Relaxed structures: Pm-3m YB6(111) on Fm-3m Au(111)

1 cell of YB6(111) on 4 of Au(111), with [01-1] along [10-1]; the film is strained by +0.6% and +0.6% in the plane and −0.6% along its normal. The learned potential PET-MAD placed the film on the substrate, for up to three pairs of terminations. DFT then relaxed up to 6 Å on each side of the interface, with the rest of the substrate held and the rest of the film rigid, and the same atoms of each slab alone.

The interface (20 Au, 30 B and 5 Y atoms), relaxed in r2SCAN+rVV10:
55
Lattice="5.8147 0 0 -2.9074 5.0357 0 0 0 35.84" pbc="T T F"
Au 0.001 1.676 7.125
Au 2.909 1.676 7.125
Au -1.452 4.194 7.125
Au 1.455 4.194 7.125
Au 1.454 2.514 9.553
Au 4.361 2.514 9.553
Au 0 5.032 9.553
Au 2.908 5.032 9.553
Au 1.454 0.839 11.924
Au 4.361 0.839 11.924
Au 0 3.357 11.924
Au 2.907 3.357 11.924
Au 2.937 1.663 14.241
Au -0.01 1.662 14.254
Au 1.464 4.216 14.254
Au -1.446 4.195 14.404
Au 1.478 2.508 16.468
Au -1.427 2.528 16.751
Au -2.857 5.011 16.762
Au 0.01 5.016 16.753
B -0.563 1.326 18.548
B 3.525 1.327 18.544
B 1.482 4.869 18.552
Y -1.413 4.173 19.301
B 0.597 1.994 19.527
B 2.364 1.996 19.527
B 1.483 3.529 19.53
B 1.484 1.492 20.96
B 0.608 3.008 20.959
B 2.358 3.007 20.963
Y 4.363 0.831 21.333
B 1.487 0.157 21.908
B -0.547 3.677 21.909
B 3.517 3.673 21.91
B -1.419 3.174 23.327
B -2.289 4.683 23.324
B -0.547 4.688 23.326
Y 1.49 2.502 23.802
B 3.527 0.323 24.247
B 5.268 0.32 24.246
B 4.401 1.827 24.248
B -0.534 1.331 25.658
B 3.519 1.33 25.657
B 1.49 4.839 25.655
Y -1.417 4.181 26.081
B 0.629 2.003 26.585
B 2.357 2.002 26.584
B 1.493 3.498 26.583
B 1.492 1.513 28.041
B 0.638 2.997 28.041
B 2.351 2.999 28.04
Y 4.392 0.813 28.171
B -0.611 3.721 28.748
B 3.6 3.717 28.745
B 1.495 0.074 28.752

The strained slab of Pm-3m YB6(111) alone (30 B and 5 Y atoms), relaxed in r2SCAN+rVV10:
35
Lattice="5.8147 0 0 -2.9074 5.0357 0 0 0 23.04" pbc="T T F"
B -0.663 1.313 6.496
B 3.543 1.311 6.498
B 1.443 4.954 6.498
Y -1.436 4.198 7.081
B 0.577 2.026 7.247
B 2.303 2.027 7.245
B 1.445 3.524 7.248
B 1.444 1.519 8.693
B 0.574 3.029 8.693
B 2.316 3.026 8.692
Y 4.393 0.853 9.257
B 1.451 0.18 9.636
B -0.584 3.697 9.635
B 3.479 3.69 9.636
B -1.456 3.192 11.057
B -2.325 4.701 11.054
B -0.584 4.707 11.056
Y 1.455 2.52 11.528
B 3.493 0.341 11.974
B 5.233 0.338 11.973
B 4.367 1.845 11.975
B -0.568 1.349 13.384
B 3.484 1.348 13.383
B 1.455 4.857 13.381
Y -1.452 4.199 13.807
B 0.594 2.021 14.312
B 2.322 2.02 14.31
B 1.458 3.516 14.309
B 1.457 1.531 15.767
B 0.603 3.015 15.768
B 2.316 3.017 15.766
Y 4.357 0.831 15.897
B 1.46 0.092 16.478
B -0.645 3.739 16.474
B 3.566 3.735 16.472
